Relaxed structures from a DFT study of an ordered alloy with Te on 1 of 16 Si sites in Si (Fd-3m); neutral Si15Te cell of symmetry F-43m, in shear on (111) along [11-2]

They can include metastable forms, forms that only their symmetry keeps from distorting, and reference structures, such as a clean host or a free molecule. Many lattices were held, and may come from another functional.

The crystal with its guest (Si15Te), relaxed in r2SCAN with the lattice free:
{"group": "F-43m", "cell": {"a": 11.004}, "sites": [["Si", "4b", 0, 0, 0.5], ["Si", "16e", 0.1242, 0.1242, 0.3758], ["Si", "16e", 0.1404, 0.1404, 0.8596], ["Si", "24g", 0.0032, 0.25, 0.25], ["Te", "4a", 0, 0, 0]]}

The crystal with its guest (Si15Te), relaxed in r2SCAN with its shear strain held at 1.4% and its other strains free:
{"group": "Cm", "cell": {"a": 13.419, "b": 7.785, "c": 7.831, "beta": 125.49}, "sites": [["Si", "2a", 0.0001, 0.5, 0.5002], ["Si", "2a", 0.0046, 0, 0.5042], ["Si", "2a", 0.3589, 0.5, 0.5746], ["Si", "2a", 0.3606, 0.5, 0.1427], ["Si", "2a", 0.376, 0, 0.1283], ["Si", "2a", 0.3761, 0, 0.6248], ["Si", "2a", 0.4963, 0, 0.9966], ["Si", "4b", 0.1254, 0.2521, 0.626], ["Si", "4b", 0.1397, 0.2793, 0.1402], ["Si", "4b", 0.2497, 0.2466, 0.5022], ["Si", "4b", 0.25, 0.2471, 0.9978], ["Te", "2a", 0.498, 0.5, 0.9963]]}

The crystal with its guest (Si15Te), relaxed in r2SCAN with its shear strain held at 3.5% and its other strains free:
{"group": "Cm", "cell": {"a": 13.347, "b": 7.79, "c": 7.91, "beta": 125.94}, "sites": [["Si", "2a", 0.0003, 0.5, 0.5006], ["Si", "2a", 0.0069, 0, 0.506], ["Si", "2a", 0.3575, 0.5, 0.5674], ["Si", "2a", 0.362, 0.5, 0.1461], ["Si", "2a", 0.3765, 0, 0.1298], ["Si", "2a", 0.3768, 0, 0.6257], ["Si", "2a", 0.4959, 0, 0.9966], ["Si", "4b", 0.1272, 0.2529, 0.6286], ["Si", "4b", 0.1385, 0.2766, 0.1397], ["Si", "4b", 0.2492, 0.2461, 0.5006], ["Si", "4b", 0.25, 0.2474, 0.9995], ["Te", "2a", 0.4943, 0.5, 0.9907]]}

The crystal with its guest (Si15Te), relaxed in r2SCAN with its shear strain held at 7% and its other strains free:
{"group": "Cm", "cell": {"a": 13.242, "b": 7.796, "c": 8.043, "beta": 126.8}, "sites": [["Si", "2a", 0.0009, 0.5, 0.5017], ["Si", "2a", 0.0115, 0, 0.5105], ["Si", "2a", 0.3554, 0.5, 0.5552], ["Si", "2a", 0.365, 0.5, 0.1529], ["Si", "2a", 0.3777, 0, 0.1326], ["Si", "2a", 0.378, 0, 0.6269], ["Si", "2a", 0.4947, 0, 0.996], ["Si", "4b", 0.131, 0.2545, 0.6336], ["Si", "4b", 0.1357, 0.2717, 0.1379], ["Si", "4b", 0.2482, 0.2455, 0.4977], ["Si", "4b", 0.25, 0.2478, 0.0028], ["Te", "2a", 0.4867, 0.5, 0.9805]]}

The crystal with its guest (Si15Te), relaxed in r2SCAN with its shear strain held at 10.5% and its other strains free:
{"group": "Cm", "cell": {"a": 13.157, "b": 7.811, "c": 8.177, "beta": 127.84}, "sites": [["Si", "2a", 0.0005, 0.5, 0.5012], ["Si", "2a", 0.0133, 0, 0.5126], ["Si", "2a", 0.3592, 0.5, 0.5619], ["Si", "2a", 0.3666, 0.5, 0.1555], ["Si", "2a", 0.3781, 0, 0.6253], ["Si", "2a", 0.3782, 0, 0.1338], ["Si", "2a", 0.4916, 0, 0.9924], ["Si", "4b", 0.1333, 0.2556, 0.6353], ["Si", "4b", 0.1347, 0.2717, 0.1361], ["Si", "4b", 0.2473, 0.2463, 0.495], ["Si", "4b", 0.2491, 0.2481, 0.0027], ["Te", "2a", 0.4838, 0.5, 0.9792]]}

The crystal with its guest (Si15Te), relaxed in r2SCAN with its shear strain held at 8.75% and its other strains free:
{"group": "Cm", "cell": {"a": 13.2, "b": 7.802, "c": 8.11, "beta": 127.32}, "sites": [["Si", "2a", 0.0007, 0.5, 0.5013], ["Si", "2a", 0.0125, 0, 0.5117], ["Si", "2a", 0.358, 0.5, 0.56], ["Si", "2a", 0.3654, 0.5, 0.1544], ["Si", "2a", 0.3779, 0, 0.1331], ["Si", "2a", 0.378, 0, 0.6258], ["Si", "2a", 0.493, 0, 0.9939], ["Si", "4b", 0.1322, 0.2551, 0.6343], ["Si", "4b", 0.1351, 0.2718, 0.1367], ["Si", "4b", 0.2478, 0.246, 0.4961], ["Si", "4b", 0.2495, 0.2479, 0.0026], ["Te", "2a", 0.4852, 0.5, 0.9804]]}

The crystal with its guest (Si15Te), relaxed in r2SCAN with its shear strain held at 14% and its other strains free:
{"group": "Cm", "cell": {"a": 13.083, "b": 7.821, "c": 8.31, "beta": 128.89}, "sites": [["Si", "2a", 0.0003, 0.5, 0.5006], ["Si", "2a", 0.0151, 0, 0.5144], ["Si", "2a", 0.3635, 0.5, 0.5694], ["Si", "2a", 0.3671, 0.5, 0.1579], ["Si", "2a", 0.3787, 0, 0.6246], ["Si", "2a", 0.3791, 0, 0.1349], ["Si", "2a", 0.4892, 0, 0.9894], ["Si", "4b", 0.1335, 0.2702, 0.1343], ["Si", "4b", 0.1355, 0.2563, 0.6366], ["Si", "4b", 0.2466, 0.247, 0.4928], ["Si", "4b", 0.248, 0.2478, 0.0021], ["Te", "2a", 0.4799, 0.5, 0.9774]]}

The crystal with its guest (Si15Te), relaxed in r2SCAN with its shear strain held at 17.5% and its other strains free:
{"group": "Cm", "cell": {"a": 13.016, "b": 7.824, "c": 8.444, "beta": 129.96}, "sites": [["Si", "2a", 0.0131, 0.5, 0.013], ["Si", "2a", 0.1198, 0.5, 0.8638], ["Si", "2a", 0.1202, 0.5, 0.3752], ["Si", "2a", 0.1317, 0, 0.8404], ["Si", "2a", 0.1335, 0, 0.4261], ["Si", "2a", 0.4836, 0.5, 0.4843], ["Si", "2a", 0.4999, 0, 0.4998], ["Si", "4b", 0.2533, 0.2523, 0.9986], ["Si", "4b", 0.2541, 0.2527, 0.5088], ["Si", "4b", 0.3623, 0.2431, 0.3616], ["Si", "4b", 0.3672, 0.2314, 0.8668], ["Te", "2a", 0.0244, 0, 0.0257]]}

The crystal with its guest (Si15Te), relaxed in r2SCAN with its shear strain held at 21% and its other strains free:
{"group": "Cm", "cell": {"a": 12.961, "b": 7.818, "c": 8.581, "beta": 131.02}, "sites": [["Si", "2a", 0.0171, 0, 0.5165], ["Si", "2a", 0.369, 0.5, 0.5773], ["Si", "2a", 0.3704, 0.5, 0.1609], ["Si", "2a", 0.3812, 0, 0.626], ["Si", "2a", 0.3815, 0, 0.1376], ["Si", "2a", 0.4851, 0, 0.9851], ["Si", "2a", 0.4994, 0, 0.4995], ["Si", "4b", 0.1326, 0.2667, 0.1329], ["Si", "4b", 0.1398, 0.2574, 0.6403], ["Si", "4b", 0.2448, 0.2472, 0.4897], ["Si", "4b", 0.2454, 0.2476, 0.0006], ["Te", "2a", 0.4711, 0.5, 0.97]]}

The crystal with its guest (Si15Te), relaxed in r2SCAN with its shear strain held at 24.5% and its other strains free:
{"group": "Cm", "cell": {"a": 12.898, "b": 7.832, "c": 8.707, "beta": 132.12}, "sites": [["Si", "2a", 0.0171, 0, 0.5168], ["Si", "2a", 0.3712, 0.5, 0.5819], ["Si", "2a", 0.3723, 0.5, 0.1613], ["Si", "2a", 0.3819, 0, 0.6265], ["Si", "2a", 0.3822, 0, 0.138], ["Si", "2a", 0.4833, 0, 0.9832], ["Si", "2a", 0.4984, 0, 0.4984], ["Si", "4b", 0.1332, 0.2662, 0.1333], ["Si", "4b", 0.141, 0.2577, 0.6414], ["Si", "4b", 0.2437, 0.2475, 0.4888], ["Si", "4b", 0.2444, 0.2478, 0.9992], ["Te", "2a", 0.4691, 0.5, 0.9684]]}

The crystal with its guest (Si15Te), relaxed in r2SCAN with its shear strain held at 28% and its other strains free:
{"group": "Cm", "cell": {"a": 12.834, "b": 7.854, "c": 8.829, "beta": 133.22}, "sites": [["Si", "2a", 0.0166, 0, 0.5164], ["Si", "2a", 0.3723, 0.5, 0.5845], ["Si", "2a", 0.3734, 0.5, 0.1605], ["Si", "2a", 0.3827, 0, 0.6276], ["Si", "2a", 0.383, 0, 0.1385], ["Si", "2a", 0.4821, 0, 0.9821], ["Si", "2a", 0.4973, 0, 0.4974], ["Si", "4b", 0.1347, 0.2662, 0.1348], ["Si", "4b", 0.1419, 0.2576, 0.6422], ["Si", "4b", 0.2426, 0.2475, 0.4882], ["Si", "4b", 0.2432, 0.2478, 0.9977], ["Te", "2a", 0.468, 0.5, 0.9673]]}

The crystal with its guest (Si15Te), relaxed in r2SCAN with its shear strain held at 31.5% and its other strains free:
{"group": "Cm", "cell": {"a": 12.776, "b": 7.877, "c": 8.948, "beta": 134.36}, "sites": [["Si", "2a", 0.0156, 0, 0.5155], ["Si", "2a", 0.3736, 0.5, 0.5877], ["Si", "2a", 0.374, 0.5, 0.1598], ["Si", "2a", 0.3837, 0, 0.6289], ["Si", "2a", 0.3839, 0, 0.1389], ["Si", "2a", 0.4812, 0, 0.9812], ["Si", "2a", 0.4959, 0, 0.4959], ["Si", "4b", 0.1365, 0.2662, 0.1366], ["Si", "4b", 0.1428, 0.2576, 0.6429], ["Si", "4b", 0.2414, 0.2477, 0.4875], ["Si", "4b", 0.2417, 0.2477, 0.9957], ["Te", "2a", 0.4672, 0.5, 0.9669]]}

The crystal with its guest (Si15Te), relaxed in r2SCAN with its shear strain held at 35% and its other strains free:
{"group": "Cm", "cell": {"a": 12.7, "b": 7.905, "c": 8.912, "beta": 134.47}, "sites": [["Si", "2a", 0.0001, 0.5, 0.4854], ["Si", "2a", 0.2157, 0.5, 0.8404], ["Si", "2a", 0.2452, 0, 0.8604], ["Si", "2a", 0.2546, 0.5, 0.3699], ["Si", "2a", 0.2846, 0, 0.4097], ["Si", "2a", 0.5, 0.5, 0.5055], ["Si", "2a", 0.5, 0, 0.0204], ["Si", "4b", 0.2461, 0.2481, 0.0057], ["Si", "4b", 0.2538, 0.252, 0.5136], ["Si", "4b", 0.4998, 0.2575, 0.3559], ["Si", "4b", 0.5, 0.2337, 0.8618], ["Te", "2a", 0.0003, 0, 0.0343]]}

The crystal with its guest (Si15Te), relaxed in r2SCAN with its shear strain held at 38.5% and its other strains free:
{"group": "Cm", "cell": {"a": 12.598, "b": 7.936, "c": 8.686, "beta": 133.26}, "sites": [["Si", "2a", 0.0001, 0.5, 0.0236], ["Si", "2a", 0.0003, 0.5, 0.4864], ["Si", "2a", 0.2173, 0.5, 0.8398], ["Si", "2a", 0.2453, 0, 0.8593], ["Si", "2a", 0.2542, 0.5, 0.369], ["Si", "2a", 0.283, 0, 0.4068], ["Si", "2a", 0.4999, 0.5, 0.507], ["Si", "4b", 0.2463, 0.2487, 0.0065], ["Si", "4b", 0.2537, 0.2515, 0.515], ["Si", "4b", 0.4995, 0.2575, 0.3542], ["Si", "4b", 0.5, 0.2328, 0.8604], ["Te", "2a", 0.0009, 0, 0.0358]]}

The crystal with its guest (Si15Te), relaxed in r2SCAN with its shear strain held at 45.5% and its other strains free:
{"group": "Cm", "cell": {"a": 12.402, "b": 7.983, "c": 8.241, "beta": 130.73}, "sites": [["Si", "2a", 0, 0.5, 0.489], ["Si", "2a", 0.0007, 0.5, 0.0308], ["Si", "2a", 0.2205, 0.5, 0.8364], ["Si", "2a", 0.2454, 0, 0.8574], ["Si", "2a", 0.2535, 0.5, 0.3676], ["Si", "2a", 0.2797, 0, 0.401], ["Si", "2a", 0.4998, 0.5, 0.5138], ["Si", "4b", 0.0004, 0.2705, 0.8548], ["Si", "4b", 0.2473, 0.2507, 0.0094], ["Si", "4b", 0.2529, 0.2505, 0.519], ["Si", "4b", 0.4982, 0.258, 0.3511], ["Te", "2a", 0.0027, 0, 0.0354]]}

The crystal with its guest (Si15Te), relaxed in r2SCAN with its shear strain held at 42% and its other strains free:
{"group": "Cm", "cell": {"a": 12.506, "b": 7.952, "c": 8.468, "beta": 132.03}, "sites": [["Si", "2a", 0.0005, 0.5, 0.0269], ["Si", "2a", 0.2187, 0.5, 0.8376], ["Si", "2a", 0.2456, 0, 0.8587], ["Si", "2a", 0.2537, 0.5, 0.3681], ["Si", "2a", 0.2813, 0, 0.404], ["Si", "2a", 0.4998, 0.5, 0.5105], ["Si", "2a", 0.4998, 0, 0.4872], ["Si", "4b", 0.0003, 0.2686, 0.8578], ["Si", "4b", 0.2469, 0.2499, 0.008], ["Si", "4b", 0.2532, 0.251, 0.5169], ["Si", "4b", 0.4989, 0.2579, 0.3527], ["Te", "2a", 0.002, 0, 0.0361]]}

The crystal with its guest (Si15Te), relaxed in PBEsol with the lattice free:
{"group": "F-43m", "cell": {"a": 10.985}, "sites": [["Si", "4b", 0, 0, 0.5], ["Si", "16e", 0.1241, 0.1241, 0.3759], ["Si", "16e", 0.1405, 0.1405, 0.8595], ["Si", "24g", 0.0039, 0.25, 0.25], ["Te", "4a", 0, 0, 0]]}

The crystal with its guest (Si15Te), relaxed in PBEsol with its shear strain held at 1.4% and its other strains free:
{"group": "Cm", "cell": {"a": 13.397, "b": 7.776, "c": 7.817, "beta": 125.52}, "sites": [["Si", "2a", 0.0001, 0.5, 0.5001], ["Si", "2a", 0.0048, 0.5, 0.0048], ["Si", "2a", 0.1241, 0.5, 0.3759], ["Si", "2a", 0.1241, 0.5, 0.8716], ["Si", "2a", 0.1397, 0, 0.858], ["Si", "2a", 0.1403, 0, 0.4226], ["Si", "2a", 0.495, 0.5, 0.4953], ["Si", "4b", 0.2501, 0.2536, 0.0034], ["Si", "4b", 0.2503, 0.2538, 0.4971], ["Si", "4b", 0.36, 0.2194, 0.8597], ["Si", "4b", 0.375, 0.2477, 0.3747], ["Te", "2a", 0.0011, 0, 0.0019]]}

The crystal with its guest (Si15Te), relaxed in PBEsol with its shear strain held at 3.5% and its other strains free:
{"group": "Cm", "cell": {"a": 13.325, "b": 7.779, "c": 7.896, "beta": 125.96}, "sites": [["Si", "2a", 0.005, 0.5, 0.0047], ["Si", "2a", 0.1231, 0.5, 0.3747], ["Si", "2a", 0.1234, 0.5, 0.87], ["Si", "2a", 0.1383, 0, 0.8538], ["Si", "2a", 0.1417, 0, 0.4303], ["Si", "2a", 0.4921, 0.5, 0.4929], ["Si", "2a", 0.4999, 0, 0.4999], ["Si", "4b", 0.2501, 0.2533, 0.0015], ["Si", "4b", 0.2508, 0.2544, 0.4989], ["Si", "4b", 0.3615, 0.223, 0.8605], ["Si", "4b", 0.3728, 0.2465, 0.3716], ["Te", "2a", 0.0058, 0, 0.009]]}

The crystal with its guest (Si15Te), relaxed in PBEsol with its shear strain held at 7% and its other strains free:
{"group": "Cm", "cell": {"a": 13.146, "b": 7.742, "c": 8.011, "beta": 126.3}, "sites": [["Si", "2a", 0.0003, 0.5, 0.9927], ["Si", "2a", 0.1175, 0.5, 0.3606], ["Si", "2a", 0.1206, 0, 0.8441], ["Si", "2a", 0.1211, 0.5, 0.8619], ["Si", "2a", 0.1801, 0, 0.5434], ["Si", "2a", 0.4843, 0.5, 0.482], ["Si", "2a", 0.4974, 0, 0.4926], ["Si", "4b", 0.2461, 0.2488, 0.9855], ["Si", "4b", 0.2501, 0.2576, 0.4924], ["Si", "4b", 0.3657, 0.2384, 0.8547], ["Si", "4b", 0.3659, 0.2445, 0.3537], ["Te", "2a", 0.0227, 0, 0.0501]]}

The crystal with its guest (Si15Te), relaxed in PBEsol with its shear strain held at 5.25% and its other strains free:
{"group": "Cm", "cell": {"a": 13.271, "b": 7.779, "c": 7.962, "beta": 126.39}, "sites": [["Si", "2a", 0.0055, 0.5, 0.0048], ["Si", "2a", 0.1224, 0.5, 0.3738], ["Si", "2a", 0.1228, 0.5, 0.8686], ["Si", "2a", 0.1369, 0, 0.8503], ["Si", "2a", 0.1428, 0, 0.437], ["Si", "2a", 0.4895, 0.5, 0.4905], ["Si", "2a", 0.4998, 0, 0.4994], ["Si", "4b", 0.2501, 0.253, 0.9997], ["Si", "4b", 0.2514, 0.2548, 0.5004], ["Si", "4b", 0.3629, 0.2256, 0.8614], ["Si", "4b", 0.3708, 0.2455, 0.3689], ["Te", "2a", 0.0099, 0, 0.0147]]}

The crystal with its guest (Si15Te), relaxed in PBEsol with its shear strain held at 6.12% and its other strains free:
{"group": "Cm", "cell": {"a": 13.17, "b": 7.739, "c": 7.978, "beta": 126.04}, "sites": [["Si", "2a", 0.0003, 0.5, 0.0079], ["Si", "2a", 0.0029, 0.5, 0.5076], ["Si", "2a", 0.0153, 0, 0.5181], ["Si", "2a", 0.3197, 0.5, 0.4558], ["Si", "2a", 0.3784, 0.5, 0.1558], ["Si", "2a", 0.3789, 0, 0.1379], ["Si", "2a", 0.3824, 0, 0.6395], ["Si", "4b", 0.1337, 0.2552, 0.6458], ["Si", "4b", 0.1342, 0.2613, 0.1453], ["Si", "4b", 0.2502, 0.2424, 0.508], ["Si", "4b", 0.2539, 0.2509, 0.0143], ["Te", "2a", 0.4781, 0.5, 0.9507]]}

The crystal with its guest (Si15Te), relaxed in PBEsol with its shear strain held at 5.68% and its other strains free:
{"group": "Cm", "cell": {"a": 13.259, "b": 7.779, "c": 7.979, "beta": 126.5}, "sites": [["Si", "2a", 0.0003, 0.5, 0.5007], ["Si", "2a", 0.0111, 0, 0.5101], ["Si", "2a", 0.3569, 0.5, 0.5614], ["Si", "2a", 0.3636, 0.5, 0.1505], ["Si", "2a", 0.3773, 0, 0.1317], ["Si", "2a", 0.3778, 0, 0.6263], ["Si", "2a", 0.4943, 0, 0.9951], ["Si", "4b", 0.1297, 0.2548, 0.6318], ["Si", "4b", 0.1368, 0.2738, 0.1384], ["Si", "4b", 0.2485, 0.2451, 0.4992], ["Si", "4b", 0.2499, 0.2471, 0.0007], ["Te", "2a", 0.4891, 0.5, 0.9838]]}

The crystal with its guest (Si15Te), relaxed in PBEsol with its shear strain held at 6.56% and its other strains free:
{"group": "Cm", "cell": {"a": 13.157, "b": 7.741, "c": 7.994, "beta": 126.17}, "sites": [["Si", "2a", 0, 0.5, 0.9922], ["Si", "2a", 0.1174, 0.5, 0.3604], ["Si", "2a", 0.1211, 0, 0.8451], ["Si", "2a", 0.1213, 0.5, 0.8621], ["Si", "2a", 0.1805, 0, 0.5439], ["Si", "2a", 0.4849, 0.5, 0.4829], ["Si", "2a", 0.4973, 0, 0.4925], ["Si", "4b", 0.2462, 0.2488, 0.9858], ["Si", "4b", 0.2498, 0.2576, 0.4917], ["Si", "4b", 0.3655, 0.2382, 0.8541], ["Si", "4b", 0.3663, 0.2449, 0.3542], ["Te", "2a", 0.0218, 0, 0.0495]]}

The crystal with its guest (Si15Te), relaxed in PBEsol with its shear strain held at 10.5% and its other strains free:
{"group": "Cm", "cell": {"a": 13.051, "b": 7.765, "c": 8.139, "beta": 127.36}, "sites": [["Si", "2a", 0.0026, 0.5, 0.507], ["Si", "2a", 0.0193, 0, 0.5203], ["Si", "2a", 0.3236, 0.5, 0.4653], ["Si", "2a", 0.3794, 0, 0.1391], ["Si", "2a", 0.3806, 0.5, 0.1594], ["Si", "2a", 0.3826, 0, 0.6374], ["Si", "2a", 0.4964, 0, 0.0033], ["Si", "4b", 0.1327, 0.262, 0.1427], ["Si", "4b", 0.137, 0.257, 0.6485], ["Si", "4b", 0.2484, 0.2426, 0.5037], ["Si", "4b", 0.2532, 0.2513, 0.0148], ["Te", "2a", 0.4729, 0.5, 0.9486]]}

The crystal with its guest (Si15Te), relaxed in PBEsol with its shear strain held at 14% and its other strains free:
{"group": "Cm", "cell": {"a": 13.057, "b": 7.794, "c": 8.292, "beta": 128.93}, "sites": [["Si", "2a", 0.0017, 0.5, 0.5022], ["Si", "2a", 0.0215, 0, 0.5211], ["Si", "2a", 0.3617, 0.5, 0.5596], ["Si", "2a", 0.3664, 0.5, 0.164], ["Si", "2a", 0.38, 0, 0.6252], ["Si", "2a", 0.3806, 0, 0.1372], ["Si", "2a", 0.488, 0, 0.9882], ["Si", "4b", 0.1303, 0.2664, 0.131], ["Si", "4b", 0.1396, 0.2585, 0.641], ["Si", "4b", 0.2464, 0.2458, 0.4909], ["Si", "4b", 0.2481, 0.2469, 0.0043], ["Te", "2a", 0.4712, 0.5, 0.9681]]}

The crystal with its guest (Si15Te), relaxed in PBEsol with its shear strain held at 17.5% and its other strains free:
{"group": "Cm", "cell": {"a": 12.991, "b": 7.793, "c": 8.425, "beta": 130.01}, "sites": [["Si", "2a", 0.0148, 0.5, 0.0147], ["Si", "2a", 0.1186, 0.5, 0.8618], ["Si", "2a", 0.1189, 0.5, 0.3745], ["Si", "2a", 0.1321, 0, 0.8345], ["Si", "2a", 0.1345, 0, 0.4342], ["Si", "2a", 0.4767, 0.5, 0.4772], ["Si", "2a", 0.4989, 0, 0.4987], ["Si", "4b", 0.2535, 0.2531, 0.9968], ["Si", "4b", 0.2545, 0.2536, 0.5109], ["Si", "4b", 0.3578, 0.2406, 0.357], ["Si", "4b", 0.3704, 0.2346, 0.8699], ["Te", "2a", 0.0332, 0, 0.0348]]}

The crystal with its guest (Si15Te), relaxed in PBEsol with its shear strain held at 13.13% and its other strains free:
{"group": "Cm", "cell": {"a": 13.075, "b": 7.793, "c": 8.259, "beta": 128.66}, "sites": [["Si", "2a", 0.0014, 0.5, 0.5019], ["Si", "2a", 0.0209, 0, 0.5203], ["Si", "2a", 0.3607, 0.5, 0.5577], ["Si", "2a", 0.3664, 0.5, 0.163], ["Si", "2a", 0.3798, 0, 0.6256], ["Si", "2a", 0.3801, 0, 0.1366], ["Si", "2a", 0.4889, 0, 0.9894], ["Si", "4b", 0.1309, 0.2668, 0.1319], ["Si", "4b", 0.1386, 0.2584, 0.6403], ["Si", "4b", 0.2467, 0.2457, 0.4918], ["Si", "4b", 0.2483, 0.247, 0.0042], ["Te", "2a", 0.4728, 0.5, 0.9691]]}

The crystal with its guest (Si15Te), relaxed in PBEsol with its shear strain held at 12.69% and its other strains free:
{"group": "Cm", "cell": {"a": 13.083, "b": 7.791, "c": 8.242, "beta": 128.52}, "sites": [["Si", "2a", 0.0105, 0.5, 0.0098], ["Si", "2a", 0.12, 0.5, 0.8635], ["Si", "2a", 0.1201, 0.5, 0.3739], ["Si", "2a", 0.1333, 0, 0.8373], ["Si", "2a", 0.1404, 0, 0.4447], ["Si", "2a", 0.4793, 0.5, 0.48], ["Si", "2a", 0.4986, 0, 0.498], ["Si", "4b", 0.2514, 0.2529, 0.9955], ["Si", "4b", 0.2534, 0.2547, 0.5079], ["Si", "4b", 0.3617, 0.2417, 0.3597], ["Si", "4b", 0.369, 0.2333, 0.8677], ["Te", "2a", 0.0268, 0, 0.0314]]}

The crystal with its guest (Si15Te), relaxed in PBEsol with its shear strain held at 12.25% and its other strains free:
{"group": "Cm", "cell": {"a": 13.025, "b": 7.775, "c": 8.208, "beta": 128.01}, "sites": [["Si", "2a", 0.0026, 0.5, 0.5064], ["Si", "2a", 0.0213, 0, 0.5215], ["Si", "2a", 0.3303, 0.5, 0.4819], ["Si", "2a", 0.3795, 0.5, 0.1613], ["Si", "2a", 0.3801, 0, 0.1398], ["Si", "2a", 0.3827, 0, 0.6355], ["Si", "2a", 0.4942, 0, 0.0001], ["Si", "4b", 0.1316, 0.2622, 0.1397], ["Si", "4b", 0.1387, 0.2578, 0.6489], ["Si", "4b", 0.2469, 0.2421, 0.4995], ["Si", "4b", 0.2524, 0.2506, 0.014], ["Te", "2a", 0.4701, 0.5, 0.9492]]}

The crystal with its guest (Si15Te), relaxed in RPBE with the lattice free:
{"group": "F-43m", "cell": {"a": 11.125}, "sites": [["Si", "4a", 0, 0, 0], ["Si", "16e", 0.1242, 0.1242, 0.1242], ["Si", "16e", 0.1408, 0.1408, 0.6408], ["Si", "24g", 0.0032, 0.25, 0.25], ["Te", "4b", 0, 0, 0.5]]}

The crystal with its guest (Si15Te), relaxed in RPBE with its shear strain held at 1.4% and its other strains free:
{"group": "Cm", "cell": {"a": 13.566, "b": 7.874, "c": 7.916, "beta": 125.51}, "sites": [["Si", "2a", 0.004, 0, 0.5037], ["Si", "2a", 0.3593, 0.5, 0.5765], ["Si", "2a", 0.3599, 0.5, 0.1422], ["Si", "2a", 0.3758, 0, 0.128], ["Si", "2a", 0.3758, 0, 0.6243], ["Si", "2a", 0.4961, 0, 0.9962], ["Si", "2a", 0.5, 0, 0.4999], ["Si", "4b", 0.125, 0.2519, 0.6253], ["Si", "4b", 0.1405, 0.2812, 0.1408], ["Si", "4b", 0.2497, 0.2469, 0.5023], ["Si", "4b", 0.2499, 0.2471, 0.9973], ["Te", "2a", 0.499, 0.5, 0.9981]]}

The crystal with its guest (Si15Te), relaxed in RPBE with its shear strain held at 3.5% and its other strains free:
{"group": "Cm", "cell": {"a": 13.49, "b": 7.88, "c": 7.995, "beta": 125.94}, "sites": [["Si", "2a", 0.0001, 0.5, 0.5002], ["Si", "2a", 0.006, 0, 0.5052], ["Si", "2a", 0.3583, 0.5, 0.5708], ["Si", "2a", 0.3612, 0.5, 0.1452], ["Si", "2a", 0.3763, 0, 0.1294], ["Si", "2a", 0.3765, 0, 0.6251], ["Si", "2a", 0.4956, 0, 0.9959], ["Si", "4b", 0.1266, 0.2527, 0.6277], ["Si", "4b", 0.1394, 0.2787, 0.1404], ["Si", "4b", 0.2492, 0.2465, 0.5008], ["Si", "4b", 0.2499, 0.2474, 0.9987], ["Te", "2a", 0.4957, 0.5, 0.9931]]}

The crystal with its guest (Si15Te), relaxed in RPBE with its shear strain held at 7% and its other strains free:
{"group": "Cm", "cell": {"a": 13.391, "b": 7.885, "c": 8.132, "beta": 126.84}, "sites": [["Si", "2a", 0.0004, 0.5, 0.5009], ["Si", "2a", 0.0099, 0, 0.5088], ["Si", "2a", 0.3569, 0.5, 0.5609], ["Si", "2a", 0.3637, 0.5, 0.1509], ["Si", "2a", 0.3775, 0, 0.1319], ["Si", "2a", 0.3777, 0, 0.6262], ["Si", "2a", 0.4945, 0, 0.9954], ["Si", "4b", 0.13, 0.2541, 0.632], ["Si", "4b", 0.1372, 0.2744, 0.1389], ["Si", "4b", 0.2483, 0.2459, 0.4982], ["Si", "4b", 0.2497, 0.2477, 0.0013], ["Te", "2a", 0.489, 0.5, 0.9843]]}

The crystal with its guest (Si15Te), relaxed in RPBE with its shear strain held at 10.5% and its other strains free:
{"group": "Cm", "cell": {"a": 13.303, "b": 7.893, "c": 8.267, "beta": 127.83}, "sites": [["Si", "2a", 0.008, 0.5, 0.0071], ["Si", "2a", 0.1216, 0.5, 0.8661], ["Si", "2a", 0.1216, 0.5, 0.3741], ["Si", "2a", 0.1341, 0, 0.8459], ["Si", "2a", 0.1418, 0, 0.4391], ["Si", "2a", 0.4876, 0.5, 0.4885], ["Si", "2a", 0.4996, 0, 0.4989], ["Si", "4b", 0.2509, 0.2521, 0.9978], ["Si", "4b", 0.2528, 0.254, 0.5044], ["Si", "4b", 0.3642, 0.2272, 0.8627], ["Si", "4b", 0.3672, 0.2449, 0.3652], ["Te", "2a", 0.0154, 0, 0.0202]]}

The crystal with its guest (Si15Te), relaxed in RPBE with its shear strain held at 14% and its other strains free:
{"group": "Cm", "cell": {"a": 13.226, "b": 7.901, "c": 8.403, "beta": 128.87}, "sites": [["Si", "2a", 0.0002, 0.5, 0.5007], ["Si", "2a", 0.0142, 0, 0.5134], ["Si", "2a", 0.3617, 0.5, 0.5667], ["Si", "2a", 0.3666, 0.5, 0.1567], ["Si", "2a", 0.3792, 0, 0.6254], ["Si", "2a", 0.3795, 0, 0.1353], ["Si", "2a", 0.4896, 0, 0.99], ["Si", "4b", 0.1347, 0.2712, 0.1356], ["Si", "4b", 0.1351, 0.256, 0.6366], ["Si", "4b", 0.2464, 0.2465, 0.4932], ["Si", "4b", 0.248, 0.2476, 0.0019], ["Te", "2a", 0.4804, 0.5, 0.9772]]}

The crystal with its guest (Si15Te), relaxed in RPBE with its shear strain held at 17.5% and its other strains free:
{"group": "Cm", "cell": {"a": 13.16, "b": 7.902, "c": 8.538, "beta": 129.94}, "sites": [["Si", "2a", 0.0001, 0.5, 0.5003], ["Si", "2a", 0.0158, 0, 0.5151], ["Si", "2a", 0.365, 0.5, 0.5716], ["Si", "2a", 0.3674, 0.5, 0.1589], ["Si", "2a", 0.3803, 0, 0.6256], ["Si", "2a", 0.3809, 0, 0.1367], ["Si", "2a", 0.4875, 0, 0.9875], ["Si", "4b", 0.1337, 0.269, 0.1342], ["Si", "4b", 0.1375, 0.2567, 0.6384], ["Si", "4b", 0.2457, 0.2468, 0.4915], ["Si", "4b", 0.2468, 0.2472, 0.0012], ["Te", "2a", 0.4754, 0.5, 0.9738]]}

The crystal with its guest (Si15Te), relaxed in RPBE with its shear strain held at 21% and its other strains free:
{"group": "Cm", "cell": {"a": 13.1, "b": 7.897, "c": 8.674, "beta": 131.01}, "sites": [["Si", "2a", 0.0002, 0.5, 0.5001], ["Si", "2a", 0.0146, 0.5, 0.0147], ["Si", "2a", 0.1178, 0.5, 0.8618], ["Si", "2a", 0.1183, 0.5, 0.3735], ["Si", "2a", 0.1308, 0, 0.8398], ["Si", "2a", 0.1322, 0, 0.4243], ["Si", "2a", 0.4833, 0.5, 0.4839], ["Si", "4b", 0.2545, 0.253, 0.9997], ["Si", "4b", 0.2553, 0.2532, 0.5101], ["Si", "4b", 0.3602, 0.2428, 0.3596], ["Si", "4b", 0.3667, 0.2328, 0.8663], ["Te", "2a", 0.0294, 0, 0.0304]]}
